Relaxed structures from a DFT study of a Si vacancy near the interface of SiO2 on Si(110)

They can include metastable forms and reference structures, such as a clean host or a free molecule. Learned potentials proposed many of the starting structures, and made any amorphous part.

A periodic cell (H6O73Si151, charge -4), relaxed in r2SCAN:
230
Lattice="10.8886 0 0 0 11.5491 0 -0.1241 0.8352 31.0585" pbc="T T T"
Si 1.487 0.283 0.636
Si 1.511 4.062 0.562
Si 7.936 6.043 0.619
Si 7.896 2.129 0.668
Si 2.849 6.015 0.69
Si 1.424 7.864 0.698
Si 2.707 9.831 0.748
Si 2.887 2.163 0.812
Si 8.053 9.892 0.824
Si 6.61 0.175 0.871
Si 6.639 4.104 0.869
Si 6.671 8.003 0.855
Si 9.488 6.009 2.446
Si 10.877 0.266 2.508
Si 9.476 2.175 2.467
Si 0.016 4.089 2.464
Si 10.862 7.921 2.565
Si 9.516 9.874 2.635
Si 4.047 6.004 2.711
Si 3.978 9.853 2.728
Si 5.337 0.216 2.809
Si 4.034 2.173 2.824
Si 5.385 4.085 2.815
Si 5.372 7.959 2.785
Si 1.283 0.273 4.519
Si 8.175 2.188 4.505
Si 1.281 4.113 4.499
Si 8.174 6.029 4.473
Si 1.287 7.946 4.54
Si 6.818 0.263 4.616
Si 6.828 4.114 4.628
Si 2.643 6.027 4.587
Si 6.82 7.961 4.612
Si 2.619 9.879 4.615
Si 8.169 9.884 4.578
Si 2.624 2.189 4.654
Si 9.496 6.061 6.44
Si 5.437 0.296 6.53
Si 10.858 0.288 6.482
Si 4.065 2.23 6.522
Si 9.496 2.217 6.477
Si 5.441 4.147 6.531
Si 10.86 4.134 6.463
Si 4.059 6.073 6.49
Si -0.027 7.976 6.498
Si 5.432 7.988 6.52
Si 4.058 9.926 6.5
Si 9.508 9.914 6.514
Si 1.355 0.317 8.396
Si 2.711 2.239 8.438
Si 8.153 2.236 8.44
Si 1.347 4.164 8.394
Si 6.795 4.165 8.446
Si 2.713 6.079 8.428
Si 8.144 6.087 8.385
Si 1.364 8.015 8.416
Si 6.786 8.016 8.446
Si 2.719 9.939 8.442
Si 8.145 9.935 8.437
Si 6.791 0.32 8.456
Si -0.004 0.331 10.329
Si -0.008 4.172 10.336
Si 9.523 6.105 10.302
Si 0.009 8.023 10.348
Si 9.53 9.95 10.334
Si 5.445 0.333 10.392
Si 4.069 2.253 10.36
Si 9.509 2.253 10.395
Si 5.442 4.168 10.375
Si 4.069 6.091 10.362
Si 5.431 8.023 10.379
Si 4.077 9.957 10.376
Si 8.164 6.106 12.229
Si 1.334 0.335 12.267
Si 6.823 0.346 12.311
Si 2.696 2.254 12.269
Si 1.32 4.171 12.29
Si 6.814 4.175 12.291
Si 2.707 6.087 12.293
Si 1.359 8.031 12.294
Si 6.808 8.041 12.293
Si 2.715 9.967 12.308
Si 8.171 9.959 12.258
Si 8.199 2.266 12.401
Si 4.094 2.249 14.157
Si -0.036 4.143 14.231
Si 5.457 4.158 14.216
Si 4.102 6.109 14.203
Si 9.504 6.093 14.154
Si -0.034 8.028 14.209
Si 5.429 8.043 14.225
Si 9.51 9.968 14.191
Si -0.033 11.913 14.19
Si 4.085 9.983 14.251
Si 5.478 11.916 14.251
Si 9.46 2.25 14.458
Si 8.085 6.05 16.025
Si 2.751 2.245 16.064
Si 6.833 4.058 16.129
Si 1.399 4.167 16.095
Si 2.684 6.098 16.076
Si 2.641 9.964 16.14
Si 8.063 9.967 16.056
Si 1.313 11.923 16.107
Si 1.3 8.016 16.16
Si 6.738 8.033 16.186
Si 6.832 11.959 16.21
Si 8.346 2.21 16.787
Si 9.587 5.799 17.784
Si 10.627 0.594 17.852
Si 10.623 7.946 17.945
Si 9.461 10.052 17.894
Si 4.08 2.242 18.023
Si 5.402 4.182 18.023
Si 4.018 6.074 17.995
Si 0.224 3.95 18.122
Si 5.258 8.025 18.094
Si 3.878 10.042 18.14
Si 5.386 11.826 18.055
O 8.251 2.82 18.418
O 8.539 5.501 19.066
H 3.153 2.257 19.2
O 8.524 10.144 19.286
O 0.618 11.91 19.315
Si 7.917 4.048 19.432
O 6.296 4.19 19.446
O 1.111 4.588 19.414
O 2.841 10.363 19.42
O 6.314 11.675 19.433
O 3.225 6.142 19.453
O 6.091 7.712 19.521
Si 0.182 8.042 20.207
Si 7.424 10.823 20.224
Si 1.489 10.86 20.182
Si 1.972 5.596 20.3
O 0.693 9.527 20.657
O 1.134 6.871 20.853
H 9.75 7.902 20.861
O 8.476 3.785 20.958
Si 6.124 8.151 21.051
O 6.737 9.645 21.12
O 8.085 11.853 21.302
O 2.484 4.801 21.622
O 1.808 11.543 21.627
O 4.646 8.198 21.748
O 6.945 7.112 22.015
O 2.865 2.221 22.274
O 4.873 3.898 22.309
Si 8.74 4.421 22.412
Si 3.268 3.763 22.524
O 9.152 5.998 22.536
Si 7.633 0.737 22.781
O 6.46 1.846 22.791
Si 1.984 1.004 22.853
Si 8.124 7.108 23.134
O 9.935 3.625 23.153
Si 6.036 3.324 23.273
O 7.354 4.251 23.264
Si 4.478 8.278 23.349
O 8.461 8.703 23.369
O 0.604 1.566 23.483
O 8.904 1.253 23.614
O 7.04 11.015 23.554
O 3.298 9.297 23.725
H 0.464 9.676 23.813
Si 10.123 2.24 23.96
O 4.073 6.822 23.962
O 5.873 8.769 24.025
O 2.943 4.018 24.105
Si 7.288 9.551 24.141
O 2.708 11.783 24.1
O 7.882 6.664 24.702
O 0.872 9.901 24.653
Si 2.448 10.284 24.68
O 5.402 3.301 24.783
Si 3.953 3.777 25.35
Si 3.58 6.657 25.502
O 10.075 2.498 25.566
O 1.974 6.847 25.612
O 7.675 9.764 25.703
O 10.252 7.082 25.916
Si 8.779 6.396 26.028
O 9.029 4.807 26.146
O 4.051 5.22 26.093
O 2.91 10.1 26.23
H 6.825 12.132 26.168
O 3.359 2.645 26.327
O 4.302 7.84 26.317
Si 0.78 6.992 26.693
Si 6.861 10.771 26.702
Si 9.438 3.376 26.766
O 5.37 10.212 26.865
Si 4.078 9.283 27.013
O 8.034 6.98 27.341
O 8.116 2.731 27.45
O 1.383 1.287 27.557
O 1.037 8.275 27.631
Si 2.67 2.25 27.73
O 0.835 5.735 27.689
O 10.482 3.529 27.995
O 7.524 10.777 28.173
O 9.884 11.97 28.343
O 2.184 3.617 28.454
O 9.722 9.371 28.502
O 3.723 1.435 28.648
Si 0.788 4.425 28.613
O 3.87 8.922 28.578
O 7.316 4.908 28.663
Si 7.355 6.51 28.738
Si 0.566 12.083 28.739
Si 7.421 3.314 28.803
O 5.848 7.11 28.814
Si 0.404 9.136 28.833
O 5.904 2.779 28.875
O 1.15 10.576 28.866
Si 8.954 10.746 28.888
Si 4.728 7.987 29.609
Si 4.782 2.003 29.737
O 8.239 6.941 30.036
O 8.283 2.91 30.118
O 0.693 1.282 30.163
O 0.555 4.8 30.161
O 0.53 8.464 30.287
O 3.708 7.008 30.396
O 8.822 10.844 30.482
O 5.5 0.831 30.578
O 5.512 8.967 30.615
O 3.976 2.992 30.722
H 3.517 10.664 30.655
H 5.554 4.982 30.793

A periodic cell (H6O73Si151, charge -3, net moment 1 μB), relaxed in r2SCAN:
230
Lattice="10.8886 0 0 0 11.5491 0 -0.1241 0.8352 31.0585" pbc="T T T"
Si 1.516 0.325 0.627
Si 1.533 4.1 0.551
Si 7.969 6.093 0.608
Si 7.93 2.175 0.662
Si 2.877 6.055 0.683
Si 1.454 7.907 0.689
Si 2.739 9.877 0.737
Si 2.916 2.207 0.801
Si 6.697 8.048 0.847
Si 8.08 9.936 0.81
Si 6.643 0.221 0.872
Si 6.676 4.152 0.862
Si 9.517 6.051 2.443
Si 0.02 0.309 2.502
Si 9.504 2.214 2.467
Si 0.041 4.13 2.453
Si 0.002 7.966 2.558
Si 9.543 9.917 2.629
Si 4.074 6.046 2.71
Si 4.005 9.894 2.724
Si 5.365 0.26 2.803
Si 4.062 2.217 2.818
Si 5.416 4.13 2.806
Si 5.399 7.999 2.777
Si 1.299 0.295 4.521
Si 8.191 2.208 4.496
Si 1.293 4.138 4.499
Si 8.192 6.052 4.466
Si 1.302 7.973 4.545
Si 6.829 0.284 4.62
Si 2.641 2.217 4.643
Si 6.845 4.135 4.63
Si 2.657 6.053 4.578
Si 6.834 7.98 4.614
Si 2.637 9.906 4.606
Si 8.183 9.908 4.57
Si 9.495 6.062 6.447
Si 5.432 0.288 6.526
Si 10.858 0.288 6.476
Si 4.057 2.219 6.525
Si 9.493 2.213 6.478
Si 5.44 4.135 6.524
Si 10.857 4.135 6.46
Si 4.053 6.057 6.494
Si -0.026 7.979 6.496
Si 5.429 7.979 6.514
Si 4.053 9.914 6.504
Si 9.504 9.911 6.513
Si 1.339 0.292 8.405
Si 2.697 2.213 8.439
Si 8.14 2.212 8.438
Si 1.33 4.136 8.402
Si 2.7 6.052 8.429
Si 8.13 6.064 8.385
Si 1.35 7.986 8.423
Si 2.704 9.915 8.442
Si 8.129 9.909 8.431
Si 6.776 0.293 8.462
Si 6.779 4.138 8.452
Si 6.768 7.987 8.45
Si -0.03 0.294 10.331
Si -0.031 4.134 10.339
Si 9.499 6.065 10.309
Si 9.504 9.911 10.34
Si 5.423 0.297 10.394
Si 4.046 2.216 10.367
Si 9.482 2.214 10.4
Si 5.42 4.133 10.379
Si 4.045 6.054 10.372
Si -0.015 7.987 10.351
Si 5.408 7.986 10.382
Si 4.053 9.919 10.384
Si 8.138 6.063 12.234
Si 2.669 2.212 12.273
Si 1.292 4.128 12.297
Si 6.788 4.131 12.297
Si 2.68 6.045 12.301
Si 1.332 7.989 12.302
Si 6.781 7.996 12.3
Si 2.689 9.926 12.314
Si 8.145 9.916 12.264
Si 1.306 11.84 12.271
Si 6.798 11.851 12.316
Si 8.173 2.222 12.403
Si 4.068 2.205 14.16
Si 5.431 4.113 14.222
Si 10.823 4.099 14.236
Si 4.076 6.063 14.211
Si 9.478 6.05 14.16
Si 5.401 8 14.231
Si 10.829 7.984 14.216
Si 9.485 9.924 14.195
Si 10.828 11.871 14.193
Si 4.059 9.941 14.257
Si 5.452 11.875 14.256
Si 9.429 2.207 14.463
Si 8.056 6.013 16.027
Si 2.729 2.205 16.067
Si 6.806 4.02 16.137
Si 1.374 4.125 16.096
Si 2.661 6.057 16.087
Si 2.617 9.925 16.146
Si 8.037 9.931 16.058
Si 1.292 11.885 16.106
Si 1.278 7.976 16.165
Si 6.712 7.997 16.19
Si 6.811 11.925 16.212
Si 8.323 2.18 16.796
Si 9.559 5.777 17.788
Si 10.612 0.568 17.853
Si 10.604 7.923 17.949
Si 9.437 10.029 17.895
Si 4.054 2.207 18.029
Si 5.378 4.146 18.035
Si 4 6.043 18.006
Si 0.204 3.93 18.128
Si 5.238 7.996 18.103
Si 3.857 10.013 18.145
Si 5.366 11.796 18.058
O 8.241 2.8 18.419
O 8.506 5.482 19.061
H 3.123 2.219 19.2
O 8.507 10.128 19.285
O 0.599 11.885 19.311
Si 7.899 4.024 19.439
O 1.093 4.565 19.413
O 2.821 10.34 19.418
O 6.3 11.659 19.428
O 6.277 4.15 19.452
O 3.199 6.124 19.455
O 6.08 7.699 19.523
Si 0.162 8.027 20.215
Si 1.474 10.843 20.187
Si 7.413 10.815 20.227
Si 1.949 5.576 20.307
O 0.677 9.51 20.659
O 1.106 6.848 20.853
H 9.724 7.893 20.856
O 8.475 3.775 20.957
Si 6.115 8.144 21.054
O 6.728 9.638 21.121
O 8.079 11.853 21.291
O 2.466 4.786 21.625
O 1.796 11.54 21.622
O 4.637 8.196 21.747
O 6.938 7.109 22.017
O 2.869 2.213 22.272
O 4.869 3.903 22.304
Si 8.741 4.426 22.407
Si 3.266 3.757 22.527
O 9.153 6.004 22.521
Si 7.634 0.747 22.772
Si 1.982 1.001 22.849
O 6.462 1.856 22.776
O 9.94 3.635 23.148
Si 8.127 7.113 23.126
Si 6.038 3.333 23.264
O 7.355 4.262 23.256
Si 4.478 8.283 23.349
O 8.46 8.71 23.354
O 0.603 1.569 23.476
O 7.042 11.025 23.545
O 8.905 1.265 23.604
O 3.292 9.293 23.727
H 0.448 9.672 23.849
Si 10.126 2.248 23.953
O 4.087 6.826 23.967
O 5.873 8.782 24.018
O 2.947 4.017 24.107
Si 7.29 9.56 24.129
O 2.703 11.779 24.095
O 7.899 6.675 24.698
O 0.873 9.898 24.68
Si 2.448 10.284 24.684
O 5.412 3.311 24.776
Si 3.967 3.788 25.347
Si 3.598 6.668 25.508
O 10.083 2.51 25.56
O 1.994 6.869 25.619
O 7.684 9.776 25.691
O 10.272 7.112 25.911
Si 8.802 6.419 26.02
O 9.057 4.832 26.147
O 4.062 5.229 26.094
H 6.84 12.15 26.148
O 2.925 10.11 26.231
O 3.384 2.657 26.333
O 4.324 7.85 26.324
Si 0.797 7.021 26.692
Si 6.877 10.79 26.686
Si 9.461 3.397 26.759
O 5.388 10.231 26.865
Si 4.098 9.299 27.007
O 8.059 7.009 27.334
O 8.137 2.76 27.45
O 1.408 1.313 27.561
O 1.054 8.3 27.637
Si 2.692 2.277 27.733
O 0.845 5.765 27.693
O 10.506 3.546 27.99
O 7.545 10.807 28.157
O 9.907 12.004 28.337
O 2.205 3.646 28.457
O 9.74 9.402 28.504
Si 0.806 4.451 28.606
O 3.89 8.948 28.578
O 3.742 1.47 28.665
O 7.353 4.945 28.678
Si 7.388 6.547 28.733
Si 0.585 12.114 28.738
Si 7.449 3.349 28.799
O 5.881 7.144 28.822
Si 0.422 9.167 28.832
O 5.931 2.821 28.877
O 1.168 10.607 28.879
Si 8.972 10.781 28.873
Si 4.756 8.023 29.605
Si 4.808 2.048 29.736
O 8.273 6.987 30.032
O 8.311 2.942 30.117
O 0.71 1.317 30.166
O 0.575 4.83 30.158
O 0.547 8.502 30.293
O 3.741 7.043 30.401
O 8.839 10.889 30.47
O 5.527 0.884 30.588
O 5.533 9.008 30.616
H 3.552 10.711 30.647
O 4.01 3.046 30.723
H 5.587 5.032 30.791

A periodic cell (H6O73Si151), relaxed in r2SCAN:
230
Lattice="10.8886 0 0 0 11.5491 0 -0.1241 0.8352 31.0585" pbc="T T T"
Si 1.536 4.088 0.537
Si 1.52 0.318 0.604
Si 7.936 2.162 0.634
Si 7.968 6.082 0.631
Si 2.868 6.045 0.683
Si 1.442 7.9 0.662
Si 2.735 9.866 0.704
Si 6.641 0.21 0.849
Si 2.923 2.198 0.779
Si 6.678 4.135 0.846
Si 8.087 9.934 0.8
Si 6.703 8.04 0.851
Si 9.51 2.195 2.436
Si 0.035 4.111 2.436
Si 9.524 6.035 2.446
Si 0.02 0.292 2.482
Si 0 7.952 2.545
Si 9.549 9.902 2.621
Si 4.071 6.041 2.704
Si 3.998 9.879 2.695
Si 5.351 0.245 2.773
Si 4.06 2.204 2.8
Si 5.402 4.12 2.779
Si 5.392 7.991 2.771
Si 8.185 2.189 4.449
Si 1.293 0.273 4.502
Si 1.287 4.121 4.482
Si 8.189 6.034 4.455
Si 1.297 7.957 4.53
Si 6.819 0.263 4.584
Si 2.634 2.198 4.622
Si 6.834 4.114 4.596
Si 2.655 6.038 4.566
Si 6.827 7.962 4.604
Si 2.636 9.889 4.58
Si 8.182 9.891 4.558
Si 9.495 2.186 6.418
Si 10.846 4.116 6.437
Si 9.492 6.04 6.428
Si 5.419 0.266 6.483
Si 10.85 0.263 6.452
Si 4.048 2.192 6.501
Si 5.425 4.111 6.486
Si 4.05 6.032 6.475
Si 5.419 7.958 6.499
Si 10.849 7.958 6.47
Si 4.05 9.887 6.474
Si 9.499 9.886 6.497
Si 1.33 0.257 8.382
Si 6.762 0.261 8.408
Si 2.687 2.187 8.416
Si 8.13 2.184 8.35
Si 1.323 4.111 8.379
Si 6.767 4.107 8.406
Si 2.692 6.032 8.405
Si 8.12 6.036 8.356
Si 1.333 7.958 8.389
Si 6.758 7.957 8.435
Si 2.696 9.882 8.407
Si 8.119 9.882 8.41
Si 4.038 2.186 10.339
Si 9.487 2.178 10.277
Si 5.403 4.109 10.322
Si 10.843 4.11 10.311
Si 4.039 6.029 10.342
Si 9.488 6.038 10.274
Si -0.036 7.958 10.313
Si 4.043 9.878 10.346
Si 9.482 9.876 10.331
Si -0.039 11.8 10.309
Si 5.396 11.805 10.326
Si 5.402 7.954 10.37
Si 2.651 2.189 12.243
Si 8.124 2.17 12.197
Si 6.775 4.107 12.225
Si 8.132 6.034 12.2
Si 1.321 7.955 12.248
Si 1.317 11.795 12.245
Si 6.754 11.802 12.238
Si 1.292 4.112 12.267
Si 2.676 6.025 12.271
Si 6.755 7.95 12.312
Si 2.683 9.873 12.275
Si 8.125 9.88 12.267
Si 9.426 2.142 14.137
Si 4.034 2.201 14.134
Si 5.416 4.093 14.144
Si 9.52 6.042 14.098
Si 5.363 11.817 14.141
Si 10.802 4.043 14.196
Si 4.001 5.996 14.233
Si -0.028 7.974 14.184
Si 4.022 9.886 14.232
Si 9.496 9.898 14.19
Si -0.024 11.831 14.175
Si 5.371 7.943 14.26
Si 7.997 5.968 15.877
Si 6.855 3.92 15.99
Si 6.754 11.907 16
Si 2.767 2.209 16.099
Si 1.326 7.957 16.125
Si 8.065 9.986 16.069
Si 1.354 11.872 16.11
Si 8.355 2.075 16.204
Si 1.171 3.966 16.207
Si 2.577 5.915 16.161
Si 2.672 9.901 16.185
Si 6.71 8.013 16.259
Si 9.08 6.71 17.713
Si 10.706 8.329 17.907
Si 9.451 10.394 17.923
Si 4.184 2.197 18.031
Si 5.629 4.071 17.963
Si 4.039 5.848 18.01
Si 5.467 11.784 17.965
Si 0.112 0.673 18.1
Si 5.217 7.887 18.193
Si 4.001 9.967 18.169
Si 0.065 3.199 18.268
O 9.417 3.69 18.587
O 8.605 6.09 19.134
H 3.312 2.229 19.246
O 6.804 4.114 19.157
O 3.094 5.601 19.336
O 8.614 10.236 19.337
O 6.431 11.731 19.308
O 0.97 3.955 19.434
O 0.926 11.602 19.417
Si 8.339 4.498 19.474
O 6.035 7.639 19.622
O 3.19 10.293 19.581
Si 1.806 5.134 20.181
Si 0.255 7.921 20.179
Si 7.45 10.9 20.236
Si 1.802 10.626 20.365
O 0.896 6.447 20.457
O 1.139 9.181 20.703
H 9.855 7.97 20.885
O 8.682 4.253 21.014
O 6.724 9.706 21.05
Si 6.114 8.21 21.126
O 8.078 11.948 21.294
O 2.317 4.563 21.597
O 4.643 8.295 21.812
O 1.936 11.38 21.783
O 6.985 7.227 22.092
O 2.997 2.097 22.342
O 4.844 3.977 22.27
Si 3.26 3.68 22.537
Si 8.816 4.656 22.564
O 6.526 2.021 22.719
Si 7.643 0.865 22.78
O 9.234 6.22 22.752
Si 2.024 0.953 22.943
Si 6.05 3.469 23.24
O 9.957 3.745 23.233
O 7.351 4.431 23.241
Si 8.115 7.282 23.27
O 0.624 1.642 23.384
Si 4.454 8.371 23.42
O 8.42 8.877 23.466
O 6.984 11.169 23.536
O 8.934 1.349 23.592
O 3.218 9.316 23.804
Si 10.169 2.309 23.956
O 4.117 6.885 23.996
O 2.935 4.009 24.096
O 5.834 8.929 24.075
Si 7.234 9.737 24.204
O 2.638 11.808 24.277
O 5.422 3.405 24.745
H 0.381 9.193 24.671
O 0.783 10.063 24.659
O 7.837 6.806 24.813
Si 2.379 10.29 24.792
Si 3.963 3.815 25.341
Si 3.608 6.71 25.531
O 10.139 2.541 25.565
O 2.002 6.956 25.624
O 7.617 9.987 25.752
O 10.288 7.146 25.903
O 9.067 4.867 26.128
O 4.019 5.25 26.096
Si 8.811 6.461 26.067
H 6.627 0.739 26.277
O 3.417 2.665 26.322
O 2.879 10.062 26.321
O 4.358 7.862 26.367
Si 9.477 3.428 26.747
Si 0.806 7.03 26.709
Si 6.775 10.926 26.79
O 5.338 10.258 27.003
Si 4.077 9.285 27.084
O 8.145 2.783 27.418
O 8.129 7.036 27.411
O 1.422 1.309 27.541
Si 2.708 2.273 27.712
O 0.882 5.755 27.669
O 1.01 8.306 27.663
O 10.503 3.57 27.994
O 7.508 10.939 28.229
O 9.907 12.05 28.339
O 2.216 3.633 28.452
O 9.697 9.451 28.494
O 3.753 1.461 28.648
Si 0.826 4.448 28.595
O 3.847 8.886 28.639
O 7.382 4.946 28.696
Si 0.589 12.132 28.723
Si 7.46 3.347 28.777
Si 7.415 6.545 28.772
Si 0.371 9.19 28.839
O 5.939 2.828 28.861
O 5.904 7.133 28.855
O 1.142 10.616 28.896
Si 8.96 10.843 28.881
Si 4.762 7.985 29.635
Si 4.818 2.046 29.711
O 8.312 2.914 30.099
O 0.593 4.842 30.146
O 8.295 6.979 30.076
O 0.729 1.342 30.15
O 0.489 8.514 30.3
O 3.772 6.984 30.441
O 8.873 10.916 30.49
O 5.538 0.881 30.566
O 5.525 8.991 30.64
H 3.555 10.698 30.622
O 4.019 3.032 30.714
H 5.6 5.025 30.768

A periodic cell (H6O73Si151), relaxed in r2SCAN:
230
Lattice="10.8886 0 0 0 11.5491 0 -0.1241 0.8352 31.0585" pbc="T T T"
Si 1.54 4.088 0.538
Si 1.52 0.322 0.6
Si 7.934 2.171 0.641
Si 7.97 6.09 0.617
Si 2.869 6.049 0.683
Si 1.443 7.905 0.666
Si 2.735 9.872 0.709
Si 2.925 2.199 0.783
Si 6.675 4.145 0.842
Si 6.704 8.048 0.843
Si 8.086 9.944 0.795
Si 6.64 0.219 0.857
Si 9.504 2.209 2.444
Si 0.031 4.123 2.435
Si 9.517 6.047 2.442
Si 0.015 0.305 2.48
Si -0.004 7.964 2.547
Si 9.543 9.915 2.62
Si 4.066 6.054 2.707
Si 3.994 9.891 2.702
Si 5.348 0.257 2.781
Si 4.058 2.216 2.807
Si 5.4 4.134 2.778
Si 5.389 8.004 2.766
Si 1.283 0.291 4.506
Si 8.176 2.207 4.459
Si 1.277 4.139 4.487
Si 8.18 6.052 4.455
Si 1.286 7.975 4.536
Si 6.81 0.281 4.596
Si 2.625 2.217 4.627
Si 6.824 4.133 4.6
Si 2.645 6.056 4.569
Si 6.817 7.98 4.604
Si 2.627 9.907 4.585
Si 8.173 9.909 4.56
Si 9.481 2.209 6.431
Si 10.833 4.139 6.444
Si 9.478 6.063 6.433
Si 5.404 0.29 6.494
Si 10.837 0.287 6.459
Si 4.032 2.216 6.512
Si 5.41 4.135 6.489
Si 4.035 6.056 6.481
Si 5.404 7.982 6.5
Si 10.836 7.982 6.477
Si 4.034 9.912 6.484
Si 9.485 9.91 6.504
Si 1.31 0.286 8.395
Si 6.742 0.292 8.423
Si 2.67 2.215 8.432
Si 8.112 2.212 8.365
Si 1.305 4.139 8.39
Si 6.748 4.136 8.41
Si 2.673 6.062 8.413
Si 8.102 6.066 8.36
Si 1.313 7.989 8.403
Si 6.738 7.987 8.438
Si 2.678 9.913 8.418
Si 8.099 9.913 8.415
Si 5.379 0.292 10.348
Si 10.824 0.285 10.323
Si 9.46 2.211 10.3
Si 5.382 4.141 10.326
Si 10.819 4.141 10.321
Si 9.466 6.07 10.282
Si 10.824 7.997 10.325
Si 9.451 9.914 10.342
Si 4.015 2.219 10.362
Si 4.018 6.063 10.351
Si 5.378 7.991 10.372
Si 4.021 9.916 10.361
Si 8.106 2.208 12.232
Si 6.744 4.14 12.232
Si 8.103 6.071 12.203
Si 2.622 2.224 12.27
Si 1.265 4.149 12.278
Si 2.637 6.068 12.269
Si 1.295 8.002 12.259
Si 6.728 7.985 12.312
Si 2.661 9.92 12.295
Si 8.095 9.92 12.285
Si 1.283 11.836 12.267
Si 6.722 11.851 12.274
Si 5.342 4.148 14.122
Si 9.497 6.086 14.095
Si 9.394 2.199 14.192
Si 3.964 2.252 14.194
Si 10.778 4.096 14.208
Si 3.944 6.042 14.231
Si -0.038 8.008 14.206
Si 5.335 7.973 14.249
Si 4.019 9.93 14.244
Si 9.479 9.931 14.202
Si -0.057 11.874 14.206
Si 5.338 11.878 14.193
Si 6.773 4.011 15.949
Si 7.974 6.028 15.872
Si 6.76 11.975 16.043
Si 1.339 7.99 16.145
Si 8.023 10.003 16.057
Si 1.368 11.874 16.113
Si 8.285 2.228 16.249
Si 2.689 2.28 16.189
Si 2.57 5.938 16.193
Si 6.675 8.041 16.222
Si 2.695 9.921 16.206
Si 1.066 4.062 16.265
Si 9.15 6.667 17.699
Si 9.383 10.256 17.933
Si 5.674 4.076 17.992
Si 10.749 8.284 17.965
Si 5.46 11.808 17.995
Si 4.179 2.231 18.079
Si 4.05 5.859 18.057
Si 0.145 11.931 18.113
Si 5.244 7.887 18.176
Si 4.04 9.957 18.191
Si 10.659 3.525 18.361
O 10.743 1.911 18.594
O 6.987 4.014 19.043
O 8.746 5.992 19.11
H 3.335 2.275 19.313
Si 8.559 4.353 19.349
O 8.536 10.149 19.343
O 6.418 11.744 19.343
O 0.857 4.167 19.429
O 3.062 5.699 19.367
O 0.989 11.298 19.352
O 6.085 7.643 19.595
O 3.304 10.206 19.663
Si 1.793 5.207 20.232
Si 0.273 7.932 20.276
Si 7.418 10.871 20.255
Si 1.899 10.517 20.42
O 0.898 6.485 20.641
O 1.243 9.101 20.836
O 8.817 4.123 20.932
H 9.846 8.058 20.923
Si 6.112 8.18 21.114
O 6.668 9.699 21.081
O 8.097 11.896 21.302
O 2.338 4.515 21.576
O 4.636 8.216 21.794
O 1.962 11.388 21.766
O 6.993 7.192 22.064
O 4.869 3.941 22.235
O 3.027 2.073 22.36
Si 3.288 3.657 22.527
Si 8.87 4.593 22.475
O 6.52 1.956 22.723
O 9.246 6.17 22.661
Si 7.663 0.824 22.785
Si 2.046 0.934 22.95
O 7.391 4.371 23.125
Si 6.078 3.431 23.199
O 9.996 3.728 23.231
Si 8.139 7.221 23.225
O 0.646 1.614 23.396
Si 4.462 8.323 23.401
O 8.441 8.815 23.447
O 8.949 1.343 23.579
O 7.033 11.123 23.557
O 3.236 9.284 23.781
Si 10.189 2.291 23.955
O 4.121 6.847 23.997
O 5.848 8.884 24.04
O 2.976 4.004 24.084
Si 7.257 9.672 24.191
O 2.658 11.772 24.274
H 0.399 9.152 24.625
O 0.799 10.023 24.632
O 5.467 3.415 24.716
O 7.874 6.731 24.767
Si 2.394 10.25 24.774
Si 4.006 3.803 25.326
Si 3.627 6.685 25.537
O 10.147 2.513 25.566
O 2.022 6.934 25.64
O 7.622 9.9 25.75
O 10.301 7.124 25.891
Si 8.827 6.429 26.048
O 9.09 4.84 26.139
O 4.048 5.228 26.101
H 6.678 12.234 26.218
O 3.458 2.646 26.305
O 2.887 10.022 26.304
O 4.387 7.841 26.359
Si 0.813 7.014 26.71
Si 9.492 3.399 26.753
Si 6.797 10.882 26.762
O 5.345 10.25 26.989
Si 4.093 9.265 27.072
O 8.157 2.765 27.429
O 8.123 7.018 27.38
O 1.446 1.299 27.528
Si 2.733 2.264 27.692
O 0.873 5.741 27.672
O 1.01 8.291 27.664
O 10.523 3.536 27.997
O 7.524 10.926 28.205
O 9.924 12.044 28.329
O 2.237 3.629 28.423
O 9.705 9.447 28.498
O 3.769 1.458 28.642
Si 0.84 4.428 28.589
O 3.855 8.872 28.626
O 7.398 4.94 28.694
Si 0.608 12.126 28.711
Si 7.471 3.343 28.782
Si 7.423 6.541 28.756
O 5.911 7.125 28.85
Si 0.38 9.185 28.837
O 5.947 2.831 28.87
O 1.156 10.609 28.886
Si 8.969 10.843 28.873
Si 4.769 7.979 29.629
Si 4.823 2.047 29.713
O 0.746 1.34 30.138
O 8.32 2.916 30.109
O 0.612 4.821 30.141
O 8.3 6.984 30.061
O 0.495 8.516 30.302
O 3.778 6.987 30.444
O 8.866 10.931 30.48
O 5.539 0.884 30.574
O 5.53 8.994 30.627
H 3.557 10.702 30.629
O 4.016 3.032 30.712
H 5.597 5.027 30.765
